Relaxed structures from a DFT study of the aqueous equilibrium [MoO2(C6H5O2)(OH)(H2O)] + C6H6O2 ⇌ [MoO2(C6H5O2)2] + 2 H2O; ligand, in any protonation state: catecholate

They can include metastable forms and fragments. Learned potentials proposed many of the starting structures.

A dissolved species (12 C, 14 H, 1 Mo and 8 O atoms, singlet), relaxed in B3LYP-D4 in a continuum of water:
35
pbc="F F F"
Mo 1.997 -0.614 -0.096
O -0.586 -1.45 2.736
C -0.21 -0.199 3.149
C -0.978 0.566 4.027
C -0.546 1.84 4.411
C 0.658 2.351 3.915
C 1.428 1.588 3.034
C 1.007 0.31 2.647
O 1.754 -0.449 1.818
H -1.919 0.154 4.403
H -1.156 2.431 5.098
H 0.999 3.345 4.213
H 2.37 1.967 2.631
O 1.379 -1.063 -1.882
C 0.436 -0.583 -2.722
C 0.689 0.528 -3.536
C -0.289 0.998 -4.418
C -1.532 0.359 -4.484
C -1.797 -0.748 -3.671
C -0.821 -1.22 -2.791
O -1.027 -2.294 -1.966
H 1.665 1.012 -3.465
H -0.079 1.863 -5.051
H -2.303 0.72 -5.169
H -2.765 -1.256 -3.709
O 2.619 0.945 -0.422
O 0.472 -2.281 0.341
O 3.345 -1.666 -0.066
O -0.092 0.519 -0.036
H -1.45 -1.691 3.107
H -1.934 -2.629 -2.052
H -0.177 -2.372 -0.393
H -0.03 -2.091 1.166
H -0.241 1.145 -0.763
H -0.887 -0.037 -0.002

A dissolved species (12 C, 12 H, 1 Mo and 7 O atoms, singlet), relaxed in B3LYP-D4 in a continuum of water:
32
pbc="F F F"
Mo -0.06 0.94 2.022
O -0.036 1.049 -1.748
C 1.283 1.42 -1.616
C 2.195 1.349 -2.669
C 3.531 1.708 -2.46
C 3.955 2.133 -1.197
C 3.042 2.204 -0.141
C 1.702 1.856 -0.343
O 0.801 1.97 0.658
H 1.85 1.005 -3.647
H 4.239 1.65 -3.29
H 4.998 2.412 -1.03
H 3.348 2.539 0.853
O -1.44 -0.366 2.495
C -1.792 -1.44 1.756
C -2.783 -2.343 2.15
C -3.11 -3.406 1.3
C -2.461 -3.566 0.069
C -1.462 -2.666 -0.327
C -1.138 -1.618 0.526
O -0.157 -0.68 0.278
H -3.29 -2.2 3.106
H -3.884 -4.115 1.603
H -2.728 -4.397 -0.587
H -0.938 -2.775 -1.279
O 1.314 0.141 2.647
O -0.459 2.127 3.178
O -1.84 1.694 0.623
H -0.239 0.814 -2.669
H -0.22 -0.274 -0.623
H -2.669 1.191 0.671
H -1.553 1.645 -0.308

A dissolved species (12 C, 10 H, 1 Mo and 6 O atoms, singlet), relaxed in B3LYP-D4 in a continuum of water:
29
pbc="F F F"
Mo -0.315 -1.188 -2.083
O -0.087 -1.514 0.275
C 1.227 -1.47 0.675
C 1.678 -1.554 1.986
C 3.06 -1.514 2.218
C 3.956 -1.393 1.149
C 3.49 -1.3 -0.168
C 2.115 -1.336 -0.404
O 1.577 -1.226 -1.642
H 0.961 -1.651 2.804
H 3.433 -1.58 3.242
H 5.031 -1.365 1.341
H 4.176 -1.194 -1.011
O -0.054 1.019 -1.2
C -1.226 1.494 -0.658
C -1.376 2.702 0.01
C -2.65 3.05 0.478
C -3.74 2.196 0.27
C -3.576 0.975 -0.396
C -2.307 0.623 -0.859
O -2.052 -0.55 -1.488
H -0.512 3.355 0.157
H -2.788 3.997 1.005
H -4.73 2.478 0.636
H -4.413 0.293 -0.555
O -0.722 -2.83 -2.28
O -0.177 -0.58 -3.668
H -0.732 -1.347 0.982
H 0.751 1.407 -0.816

A dissolved species (12 C, 10 H, 1 Mo and 6 O atoms, singlet), relaxed in B3LYP-D4 in a continuum of water:
29
pbc="F F F"
Mo -0.448 2.185 -0.692
O -1.269 0.392 -0.827
C -0.742 -0.487 -1.701
C -1.1 -1.826 -1.841
C -0.45 -2.58 -2.83
C 0.528 -2.004 -3.651
C 0.889 -0.655 -3.507
C 0.246 0.09 -2.523
O 0.459 1.396 -2.246
H -1.864 -2.262 -1.195
H -0.713 -3.633 -2.958
H 1.022 -2.611 -4.413
H 1.653 -0.195 -4.137
O -0.947 2.087 1.151
C -0.558 1.16 2.051
C -1.239 0.958 3.256
C -0.781 -0.027 4.135
C 0.341 -0.802 3.811
C 1.03 -0.599 2.609
C 0.577 0.386 1.739
O 1.153 0.716 0.544
H -2.115 1.568 3.481
H -1.307 -0.195 5.077
H 0.688 -1.574 4.501
H 1.908 -1.194 2.346
O -1.645 3.206 -1.292
O 1.006 3.394 -0.59
H 1.918 3.067 -0.497
H 1.76 0.039 0.201

A dissolved species (12 C, 12 H, 1 Mo and 7 O atoms, singlet), relaxed in B3LYP-D4 in a continuum of water:
32
pbc="F F F"
Mo 1.316 1.001 -1.062
O -0.58 0.384 -1.211
C -0.852 -0.658 -2.031
C -2.09 -1.273 -2.191
C -2.18 -2.34 -3.098
C -1.057 -2.772 -3.816
C 0.19 -2.152 -3.648
C 0.278 -1.092 -2.748
O 1.389 -0.382 -2.461
H -2.956 -0.925 -1.624
H -3.141 -2.84 -3.242
H -1.149 -3.605 -4.516
H 1.074 -2.481 -4.198
O 0.818 1.729 0.58
C 0.371 1.671 1.856
C 1.095 2.354 2.844
C 0.678 2.321 4.173
C -0.477 1.606 4.517
C -1.206 0.933 3.536
C -0.801 0.955 2.195
O -1.556 0.295 1.285
H 1.991 2.9 2.541
H 1.252 2.851 4.937
H -0.815 1.573 5.555
H -2.111 0.377 3.79
O 3.178 0.794 -0.832
O 1.348 2.398 -2.016
O 1.412 -0.981 0.356
H -1.21 0.372 0.363
H 3.54 -0.022 -0.444
H 1.704 -1.776 -0.12
H 0.546 -1.218 0.728

A dissolved species (12 C, 12 H, 1 Mo and 7 O atoms, singlet), relaxed in B3LYP-D4 in a continuum of water:
32
pbc="F F F"
Mo 0.732 2.618 -1.504
O 1.751 0.499 -1.091
C 0.837 -0.525 -1.308
C 1.149 -1.875 -1.234
C 0.122 -2.807 -1.436
C -1.182 -2.373 -1.704
C -1.487 -1.009 -1.773
C -0.464 -0.078 -1.572
O -0.67 1.256 -1.574
H 2.173 -2.186 -1.016
H 0.345 -3.875 -1.383
H -1.977 -3.106 -1.86
H -2.502 -0.659 -1.969
O 0.292 2.258 0.982
C -0.319 1.119 1.464
C -1.708 1.07 1.54
C -2.338 -0.111 1.946
C -1.572 -1.232 2.281
C -0.176 -1.18 2.207
C 0.452 -0.006 1.792
O 1.81 0.114 1.637
H -2.282 1.957 1.267
H -3.428 -0.151 2
H -2.058 -2.157 2.598
H 0.436 -2.051 2.452
O -0.255 3.995 -1.352
O 1.267 2.588 -3.119
O 2.31 3.156 -0.569
H 2.118 0.416 -0.178
H 1.212 2.316 1.298
H 2.267 -0.684 1.952
H 3.145 2.701 -0.773

A dissolved species (12 C, 10 H, 1 Mo and 6 O atoms, singlet), relaxed in B3LYP-D4 in a continuum of water:
29
pbc="F F F"
Mo 0.692 1.578 -1.656
O 1.619 -1.199 0.951
C 1.673 -0.085 1.753
C 1.602 -0.16 3.144
C 1.663 1.008 3.911
C 1.795 2.254 3.287
C 1.865 2.332 1.894
C 1.81 1.167 1.121
O 1.916 1.222 -0.236
H 1.497 -1.14 3.617
H 1.607 0.94 4.999
H 1.842 3.167 3.884
H 1.967 3.292 1.383
O 0.323 -0.627 -1.237
C -0.921 -1.086 -1.604
C -1.396 -2.38 -1.445
C -2.687 -2.666 -1.915
C -3.459 -1.671 -2.526
C -2.97 -0.366 -2.672
C -1.69 -0.078 -2.2
O -1.125 1.153 -2.243
H -0.773 -3.142 -0.972
H -3.085 -3.677 -1.805
H -4.461 -1.91 -2.891
H -3.569 0.421 -3.135
O 1.656 1.476 -3.053
O 0.367 3.229 -1.402
H 1.503 -2.006 1.478
H 0.742 -1.046 -0.429

A dissolved species with 12 outer waters (12 C, 34 H, 1 Mo and 18 O atoms, singlet), relaxed in B3LYP-D4 in a continuum of water:
65
pbc="F F F"
Mo 0.794 -0.209 -2.548
O 0.528 -1 -0.323
C 1.696 -0.881 0.388
C 1.84 -1.21 1.731
C 3.098 -1.05 2.329
C 4.184 -0.577 1.581
C 4.031 -0.25 0.227
C 2.778 -0.403 -0.368
O 2.535 -0.085 -1.662
H 0.983 -1.582 2.296
H 3.228 -1.302 3.384
H 5.161 -0.458 2.054
H 4.866 0.126 -0.366
O 0.393 1.694 -1.329
C -0.926 1.945 -1.118
C -1.451 2.993 -0.367
C -2.843 3.085 -0.226
C -3.686 2.144 -0.826
C -3.153 1.088 -1.58
C -1.768 0.996 -1.723
O -1.156 -0.015 -2.389
H -0.783 3.716 0.103
H -3.267 3.903 0.361
H -4.769 2.225 -0.708
H -3.795 0.342 -2.051
O 0.751 -1.819 -3.104
O 1.195 0.716 -3.923
H -0.299 -0.776 0.243
H 1.077 2.338 -0.859
O -2.702 -2.484 2.224
H -2.142 -3.303 2.124
H -3.009 -2.467 3.143
O 3.906 2.386 -2.215
H 3.57 1.47 -2.227
H 3.359 2.794 -1.512
O 2.232 2.264 2.265
H 1.296 1.986 2.436
H 2.747 1.441 2.288
O -1.465 -0.375 1.145
H -2.166 0.007 0.591
H -1.888 -1.146 1.612
O -2.503 -2.502 -2.001
H -3.167 -2.296 -1.3
H -2.067 -1.647 -2.193
O 1.177 5.771 -0.225
H 0.22 5.779 -0.387
H 1.281 6.215 0.632
O -4.325 -1.986 0.02
H -4.471 -1.027 0.03
H -3.823 -2.172 0.847
O -0.393 1.646 2.71
H -0.905 2.432 2.463
H -0.772 0.922 2.159
O -1.155 -4.618 1.706
H -0.844 -4.316 0.812
H -0.356 -4.656 2.254
O -0.422 -3.687 -0.735
H 0.089 -2.872 -0.568
H -1.226 -3.341 -1.209
O 1.084 -5.246 -2.456
H 1.052 -6.143 -2.091
H 0.538 -4.705 -1.836
O 2.072 3.187 -0.241
H 1.753 4.123 -0.195
H 2.181 2.871 0.7

A dissolved species with 12 outer waters (12 C, 34 H, 1 Mo and 18 O atoms, singlet), relaxed in B3LYP-D4 in a continuum of water:
65
pbc="F F F"
Mo -0.11 -1.298 -1.842
O -0.463 -1.452 0.411
C 0.679 -1.562 1.14
C 0.762 -1.733 2.517
C 2.035 -1.806 3.102
C 3.19 -1.708 2.316
C 3.098 -1.544 0.927
C 1.834 -1.481 0.343
O 1.635 -1.34 -0.989
H -0.146 -1.797 3.118
H 2.12 -1.94 4.183
H 4.175 -1.762 2.786
H 3.987 -1.471 0.299
O -0.042 0.883 -1.108
C -1.276 1.373 -0.811
C -1.545 2.603 -0.217
C -2.882 2.952 0.026
C -3.922 2.085 -0.326
C -3.646 0.851 -0.929
C -2.318 0.5 -1.169
O -1.95 -0.675 -1.731
H -0.725 3.275 0.043
H -3.107 3.914 0.494
H -4.959 2.368 -0.131
H -4.445 0.159 -1.208
O -0.484 -2.957 -2.036
O 0.431 -0.793 -3.397
H -1.365 -1.594 0.887
H 0.76 1.32 -0.593
O 0.698 3.662 -3.065
H 0.816 4.291 -3.792
H 1.224 2.86 -3.328
O -2.721 -1.829 1.492
H -3.405 -1.444 0.921
H -2.843 -2.824 1.455
O 3.892 1.067 -1.62
H 3.263 1.35 -0.914
H 4.618 1.708 -1.583
O -2.387 -0.502 3.885
H -3.25 -0.249 4.245
H -2.589 -1.022 3.072
O -0.344 -4.763 0.15
H 0.319 -4.387 0.749
H -0.367 -4.144 -0.61
O 1.908 1.908 0.074
H 1.864 1.766 1.06
H 1.85 2.888 -0.086
O 2.14 1.453 -3.732
H 1.544 0.681 -3.662
H 2.808 1.317 -3.017
O 0.799 -2.675 -5.468
H 1.236 -2.204 -6.193
H 0.687 -1.997 -4.77
O 1.695 1.532 2.717
H 1.976 0.627 2.926
H 0.71 1.526 2.835
O -2.813 -4.472 1.298
H -1.912 -4.637 0.918
H -2.823 -4.939 2.147
O -1.012 1.668 2.923
H -1.362 1.82 2.03
H -1.513 0.888 3.267
O 1.691 4.489 -0.673
H 0.984 4.953 -0.199
H 1.305 4.264 -1.559

A dissolved species with 12 outer waters (12 C, 36 H, 1 Mo and 19 O atoms, singlet), relaxed in B3LYP-D4 in a continuum of water:
68
pbc="F F F"
Mo -0.916 1.641 -3.176
O 0.492 0.018 -2.293
C -0.133 -1.177 -2.069
C 0.456 -2.306 -1.513
C -0.334 -3.452 -1.337
C -1.68 -3.456 -1.722
C -2.265 -2.316 -2.287
C -1.483 -1.171 -2.455
O -1.956 -0.01 -2.947
H 1.506 -2.287 -1.217
H 0.113 -4.348 -0.9
H -2.284 -4.355 -1.581
H -3.316 -2.298 -2.58
O -1.434 1.666 -0.661
C -2.32 0.771 -0.1
C -3.666 0.857 -0.455
C -4.582 -0.086 0.02
C -4.147 -1.115 0.861
C -2.802 -1.195 1.23
C -1.879 -0.26 0.748
O -0.558 -0.307 1.062
H -3.98 1.66 -1.123
H -5.633 -0.014 -0.269
H -4.854 -1.858 1.237
H -2.445 -1.992 1.887
O -2.235 2.713 -3.296
O -0.367 1.398 -4.785
O 0.449 2.758 -2.512
H 1.276 0.209 -1.655
H -0.598 1.79 -0.126
H -0.283 -1.203 1.392
H 1.42 2.54 -2.695
O 2.762 -0.819 1.597
H 3.422 -1.199 2.224
H 2.278 -0.133 2.119
O -2.379 4.357 -0.315
H -2.679 4.395 0.605
H -2.155 3.416 -0.464
O 4.216 -1.999 3.638
H 4.75 -2.775 3.41
H 3.384 -2.362 4.022
O 2.97 2.151 -2.986
H 2.848 1.551 -3.761
H 3.064 1.556 -2.214
O 2.314 0.6 -5.179
H 2.398 -0.35 -5.002
H 1.353 0.783 -5.107
O 1.099 0.97 2.929
H 1.054 0.623 3.853
H 0.341 0.569 2.457
O 2.384 0.655 -0.708
H 1.899 1.37 -0.22
H 2.657 0.02 -0.007
O 0.367 4.838 -0.686
H -0.597 4.859 -0.493
H 0.42 4.212 -1.444
O 0.806 2.435 0.572
H 0.927 2.352 1.535
H 0.761 3.392 0.334
O 1.67 -2.716 4.501
H 1.212 -2.796 3.629
H 1.449 -3.518 4.999
O 0.678 -2.51 1.946
H 0.626 -3.267 1.343
H 1.506 -2.017 1.699
O 1.114 -0.177 5.428
H 1.261 -1.121 5.18
H 0.257 -0.164 5.88

A dissolved species with 12 outer waters (12 C, 36 H, 1 Mo and 19 O atoms, singlet), relaxed in B3LYP-D4 in a continuum of water:
68
pbc="F F F"
Mo -1.19 0.887 -1.969
O 0.286 -0.831 -1.66
C -0.278 -2.072 -1.757
C 0.366 -3.283 -1.536
C -0.384 -4.462 -1.657
C -1.74 -4.416 -2
C -2.381 -3.19 -2.223
C -1.638 -2.017 -2.095
O -2.162 -0.779 -2.237
H 1.423 -3.303 -1.267
H 0.102 -5.425 -1.484
H -2.311 -5.343 -2.091
H -3.441 -3.134 -2.475
O -1.54 0.222 0.382
C -2.299 -0.862 0.759
C -3.673 -0.837 0.527
C -4.456 -1.958 0.815
C -3.857 -3.105 1.345
C -2.481 -3.13 1.587
C -1.693 -2.015 1.29
O -0.346 -1.986 1.479
H -4.113 0.068 0.105
H -5.532 -1.932 0.626
H -4.46 -3.988 1.573
H -1.997 -4.021 1.995
O -2.57 1.883 -1.791
O -0.633 1.205 -3.557
O 0.173 1.84 -1.01
H 1.155 -0.768 -1.105
H -0.71 0.336 0.928
H -0.03 -2.84 1.811
H 0.525 1.473 -0.171
O 0.678 4.428 4.849
H 0.763 4.08 3.929
H 0.477 3.65 5.389
O 0.773 0.881 1.544
H 0.831 1.804 1.907
H 1.139 0.28 2.244
O 0.927 3.481 2.278
H 1.777 3.719 1.83
H 0.222 3.794 1.656
O 2.52 3.206 -1.618
H 1.631 2.811 -1.482
H 3.069 2.431 -1.867
O 3.225 4.049 0.887
H 3.967 3.502 1.183
H 3.014 3.725 -0.028
O -3.45 2.973 0.659
H -3.397 2.281 1.335
H -3.278 2.501 -0.182
O 3.686 0.763 -2.282
H 4.596 0.576 -2.557
H 3.108 0.54 -3.059
O 1.942 0.197 -4.289
H 2.165 0.623 -5.13
H 1.056 0.547 -4.057
O 2.864 -2.561 1.524
H 2.822 -1.917 0.782
H 3.8 -2.795 1.607
O 2.402 -0.536 -0.304
H 2.991 -0.059 -0.945
H 2.09 0.126 0.348
O 1.857 -0.803 3.394
H 2.59 -0.382 3.867
H 2.282 -1.473 2.803
O -0.898 4.121 0.338
H -0.548 3.416 -0.245
H -1.805 3.808 0.553
